Relaxed structures: I41/amd Sn(110) on Pmmn TaNi3(100)

7 cells of Sn(110) on 4 of TaNi3(100), with [1-1-1] along [001]; the film is strained by +2.3% and −3.8% in the plane and +0.8% along its normal. The learned potential PET-MAD placed the film on the substrate, for up to three pairs of terminations. DFT then relaxed up to 6 Å on each side of the interface, with the rest of the substrate held and the rest of the film rigid, and the same atoms of each slab alone.

The interface (Ni72Sn42Ta24), relaxed in r2SCAN+rVV10:
138
Lattice="4.4928 0 0 0 20.1715 0 0 0 38.4" pbc="T T F"
Ta 3.808 0.001 7.748
Ni 1.52 1.3 7.688
Ni 3.728 2.522 7.679
Ni 1.52 3.746 7.686
Ta 3.808 5.044 7.748
Ni 1.52 6.343 7.688
Ni 3.728 7.565 7.679
Ni 1.52 8.789 7.686
Ta 3.808 10.087 7.748
Ni 1.52 11.386 7.688
Ni 3.728 12.608 7.679
Ni 1.52 13.832 7.686
Ta 3.808 15.13 7.748
Ni 1.52 16.428 7.688
Ni 3.728 17.651 7.679
Ni 1.52 18.875 7.686
Ni 0.789 0.001 9.747
Ta 0.674 2.523 9.737
Ni 0.789 5.044 9.747
Ta 0.674 7.566 9.737
Ni 0.789 10.086 9.747
Ta 0.674 12.608 9.737
Ni 0.789 15.129 9.747
Ta 0.674 17.651 9.737
Ni 2.963 1.256 9.755
Ni 2.963 3.787 9.754
Ni 2.963 6.299 9.755
Ni 2.963 8.829 9.754
Ni 2.963 11.342 9.755
Ni 2.963 13.872 9.754
Ni 2.963 16.385 9.755
Ni 2.963 18.915 9.754
Ni 1.535 1.257 11.842
Ni 3.681 2.522 11.846
Ni 1.534 3.786 11.842
Ni 1.535 6.3 11.842
Ni 3.681 7.565 11.846
Ni 1.534 8.829 11.842
Ni 1.535 11.342 11.842
Ni 3.681 12.608 11.846
Ni 1.534 13.872 11.842
Ni 1.535 16.385 11.842
Ni 3.681 17.651 11.846
Ni 1.534 18.915 11.842
Ta 3.814 0.001 11.851
Ta 3.814 5.044 11.851
Ta 3.814 10.087 11.851
Ta 3.814 15.13 11.851
Ni 0.817 -0.002 13.938
Ni 2.957 1.268 13.937
Ta 0.678 2.523 13.935
Ni 2.959 3.779 13.935
Ni 0.818 5.049 13.933
Ni 2.955 8.814 13.947
Ni 0.816 10.086 13.944
Ni 2.956 11.363 13.949
Ta 0.677 17.646 13.935
Ni 2.954 18.903 13.945
Ni 2.955 6.315 13.952
Ta 0.671 7.566 13.951
Ta 0.669 12.613 13.957
Ni 2.958 13.863 13.962
Ni 0.81 15.128 13.956
Ni 2.956 16.387 13.954
Ta 3.812 0.016 16.037
Ni 1.54 1.266 16.027
Ni 3.693 2.519 16.032
Ni 1.548 3.797 16.017
Ta 3.831 5.041 16.017
Ta 3.798 10.082 16.019
Ni 1.549 11.349 16.045
Ni 3.71 17.654 16.034
Ni 1.529 18.921 16.039
Ni 1.556 6.308 16.068
Ni 3.737 7.56 16.09
Ni 1.553 8.803 16.053
Ni 3.73 12.61 16.107
Ni 1.559 13.871 16.071
Ta 3.821 15.132 16.052
Ni 1.545 16.41 16.061
Ta 0.709 2.527 18.042
Ni 0.788 10.057 18
Ni 2.963 3.775 18.086
Ni 0.834 5.05 18.092
Ni 3.013 6.242 18.142
Ta 0.739 7.554 18.14
Ta 0.799 12.588 18.129
Ni 0.842 15.137 18.081
Ta 0.673 17.685 18.093
Ni 2.976 18.957 18.077
Ni 0.79 20.162 18.105
Ni 2.985 1.246 18.174
Ni 3.005 8.806 18.196
Ni 3.004 11.301 18.177
Ni 3.014 13.893 18.206
Ni 2.96 16.418 18.164
Sn 3.985 15.312 20.229
Sn 4.186 4.263 20.259
Sn 1.721 10.08 20.296
Sn 1.195 1.006 20.435
Sn 3.037 7.291 20.438
Sn 2.534 18.084 20.395
Sn 3.652 12.364 20.465
Sn 2.046 4.158 22.338
Sn 3.353 1.293 22.443
Sn 0.835 6.973 22.403
Sn 4.073 9.808 22.43
Sn 1.447 15.839 22.411
Sn 0.134 18.649 22.381
Sn 2.439 13.113 22.913
Sn 0.476 2.716 24.52
Sn 1.801 20.012 24.534
Sn 3.67 5.504 24.551
Sn 2.39 8.431 24.57
Sn 1.068 11.213 24.605
Sn 4.343 14.389 24.639
Sn 3.059 17.185 24.605
Sn 2.709 2.792 26.613
Sn 1.425 5.673 26.613
Sn 0.142 8.555 26.613
Sn 3.351 11.437 26.613
Sn 2.067 14.318 26.613
Sn 0.783 17.2 26.613
Sn 3.993 20.082 26.613
Sn 1.107 1.359 28.795
Sn 4.316 4.24 28.795
Sn 3.033 7.122 28.795
Sn 1.749 10.003 28.795
Sn 0.465 12.885 28.795
Sn 3.674 15.767 28.795
Sn 2.391 18.648 28.795
Sn 3.356 1.34 30.762
Sn 2.072 4.222 30.762
Sn 0.789 7.103 30.762
Sn 3.998 9.985 30.762
Sn 2.714 12.867 30.762
Sn 1.431 15.748 30.762
Sn 0.147 18.63 30.762

The strained slab of I41/amd Sn(110) alone (Sn42), relaxed in r2SCAN+rVV10:
42
Lattice="4.4928 0 0 0 20.1715 0 0 0 24" pbc="T T F"
Sn 1.141 2.173 6.794
Sn 4.347 5.054 6.795
Sn 3.061 7.933 6.795
Sn 1.78 10.817 6.793
Sn 0.495 13.698 6.793
Sn 3.706 16.58 6.793
Sn 2.422 19.461 6.794
Sn 3.467 1.54 8.742
Sn 2.181 4.421 8.743
Sn 0.895 7.302 8.744
Sn 4.106 10.184 8.74
Sn 2.822 13.065 8.741
Sn 1.54 15.947 8.74
Sn 0.256 18.828 8.742
Sn 1.71 0.461 10.95
Sn 0.426 3.342 10.951
Sn 3.635 6.223 10.953
Sn 2.351 9.108 10.951
Sn 1.067 11.988 10.951
Sn 4.277 14.871 10.95
Sn 2.993 17.75 10.95
Sn 2.731 2.879 13.008
Sn 1.447 5.761 13.008
Sn 0.163 8.642 13.008
Sn 3.373 11.524 13.008
Sn 2.089 14.406 13.008
Sn 0.805 17.287 13.008
Sn 4.014 20.169 13.008
Sn 1.129 1.446 15.19
Sn 4.338 4.327 15.19
Sn 3.054 7.209 15.19
Sn 1.771 10.091 15.19
Sn 0.487 12.972 15.19
Sn 3.696 15.854 15.19
Sn 2.413 18.735 15.19
Sn 3.378 1.427 17.157
Sn 2.094 4.309 17.157
Sn 0.811 7.191 17.157
Sn 4.02 10.072 17.157
Sn 2.736 12.954 17.157
Sn 1.452 15.835 17.157
Sn 0.169 18.717 17.157
